Relaxed crystal structures

Bi24Ta2O41 (P222), relaxed in r2SCAN:
{"group": "P222", "cell": {"a": 10.329, "b": 10.323, "c": 10.377}, "sites": [["Bi", "4u", 0.0265, 0.32, 0.8224], ["Bi", "4u", 0.1761, 0.0261, 0.6763], ["Bi", "4u", 0.1782, 0.3229, 0.4742], ["Bi", "4u", 0.3213, 0.4829, 0.1686], ["Bi", "4u", 0.3373, 0.1667, 0.9825], ["Bi", "4u", 0.4748, 0.178, 0.3211], ["Ta", "1a", 0, 0, 0], ["Ta", "1h", 0.5, 0.5, 0.5], ["O", "1b", 0.5, 0, 0], ["O", "4u", 0.0088, 0.2578, 0.3659], ["O", "4u", 0.1017, 0.1027, 0.1062], ["O", "4u", 0.1342, 0.4908, 0.7599], ["O", "4u", 0.1963, 0.194, 0.8018], ["O", "4u", 0.2434, 0.1352, 0.5084], ["O", "4u", 0.2652, 0.3688, 0.0043], ["O", "4u", 0.3053, 0.306, 0.3052], ["O", "4u", 0.364, 0.009, 0.261], ["O", "4u", 0.3963, 0.3942, 0.6013], ["O", "4u", 0.4962, 0.2466, 0.8672]]}

Bi24O33(PO4)2 (P222), relaxed in r2SCAN:
{"group": "P222", "cell": {"a": 10.227, "b": 10.22, "c": 10.269}, "sites": [["Bi", "4u", 0.0291, 0.3183, 0.8243], ["Bi", "4u", 0.1758, 0.0273, 0.6774], ["Bi", "4u", 0.1794, 0.3243, 0.4716], ["Bi", "4u", 0.3223, 0.4816, 0.1703], ["Bi", "4u", 0.335, 0.1659, 0.9821], ["Bi", "4u", 0.4748, 0.18, 0.3222], ["P", "1a", 0, 0, 0], ["P", "1h", 0.5, 0.5, 0.5], ["O", "1b", 0.5, 0, 0], ["O", "4u", 0.0089, 0.2544, 0.3658], ["O", "4u", 0.0866, 0.0875, 0.0888], ["O", "4u", 0.1335, 0.4906, 0.7566], ["O", "4u", 0.2054, 0.2019, 0.7943], ["O", "4u", 0.246, 0.1347, 0.5081], ["O", "4u", 0.2613, 0.3693, 0.0046], ["O", "4u", 0.2975, 0.2981, 0.2965], ["O", "4u", 0.3654, 0.0092, 0.2597], ["O", "4u", 0.412, 0.4115, 0.5863], ["O", "4u", 0.4951, 0.2494, 0.8677]]}

Bi24Nb2O41 (P222), relaxed in PBEsol:
{"group": "P222", "cell": {"a": 10.242, "b": 10.253, "c": 10.298}, "sites": [["Bi", "4u", 0.0254, 0.3209, 0.8233], ["Bi", "4u", 0.1752, 0.0239, 0.6759], ["Bi", "4u", 0.1777, 0.3238, 0.476], ["Bi", "4u", 0.322, 0.4827, 0.169], ["Bi", "4u", 0.336, 0.1662, 0.984], ["Bi", "4u", 0.478, 0.1778, 0.3219], ["Nb", "1a", 0, 0, 0], ["Nb", "1h", 0.5, 0.5, 0.5], ["O", "1b", 0.5, 0, 0], ["O", "4u", 0.0068, 0.254, 0.3671], ["O", "4u", 0.1025, 0.1033, 0.107], ["O", "4u", 0.1329, 0.4927, 0.755], ["O", "4u", 0.1971, 0.1937, 0.8025], ["O", "4u", 0.2466, 0.1339, 0.5069], ["O", "4u", 0.259, 0.3691, 0.0037], ["O", "4u", 0.3054, 0.306, 0.3049], ["O", "4u", 0.3656, 0.0076, 0.2586], ["O", "4u", 0.3954, 0.3938, 0.602], ["O", "4u", 0.496, 0.251, 0.8679]]}

Bi24V2O41 (P222), relaxed in PBEsol:
{"group": "P222", "cell": {"a": 10.185, "b": 10.195, "c": 10.245}, "sites": [["Bi", "4u", 0.0278, 0.3199, 0.824], ["Bi", "4u", 0.1754, 0.0252, 0.6765], ["Bi", "4u", 0.1783, 0.324, 0.4738], ["Bi", "4u", 0.3222, 0.4809, 0.1699], ["Bi", "4u", 0.3347, 0.1659, 0.983], ["Bi", "4u", 0.4775, 0.179, 0.3221], ["V", "1a", 0, 0, 0], ["V", "1h", 0.5, 0.5, 0.5], ["O", "1b", 0.5, 0, 0], ["O", "4u", 0.0058, 0.2524, 0.3677], ["O", "4u", 0.0961, 0.0967, 0.099], ["O", "4u", 0.1321, 0.4936, 0.7535], ["O", "4u", 0.2046, 0.2004, 0.7957], ["O", "4u", 0.2478, 0.1329, 0.5058], ["O", "4u", 0.2569, 0.3696, 0.0029], ["O", "4u", 0.2985, 0.2989, 0.2978], ["O", "4u", 0.3671, 0.0068, 0.2582], ["O", "4u", 0.4023, 0.4015, 0.5956], ["O", "4u", 0.4963, 0.2525, 0.8687]]}
